Relaxed surfaces of Ti2ZnN (P-3m1)

Miller indices refer to the conventional cell with roughly a = 3.0 Å, c = 13.5 Å. A slab's termination, or an adsorbate's site, needn't be the most stable one. Unless it was free, the lattice is the bulk crystal's, which may come from another functional.

A (0001) slab (2 N, 4 Ti and 2 Zn atoms, net moment 0.3 μB), relaxed in r2SCAN:
8
Lattice="2.9847 0 0 -1.4924 2.5849 0 0 0 26.1128" pbc="T T F"
Zn 1.492 0.862 7.391
Ti 0 1.723 9.501
N 0 0 10.658
Ti 1.492 0.862 11.837
Ti 0 1.723 14.275
N 0 0 15.455
Ti 1.492 0.862 16.612
Zn 0 1.723 18.722
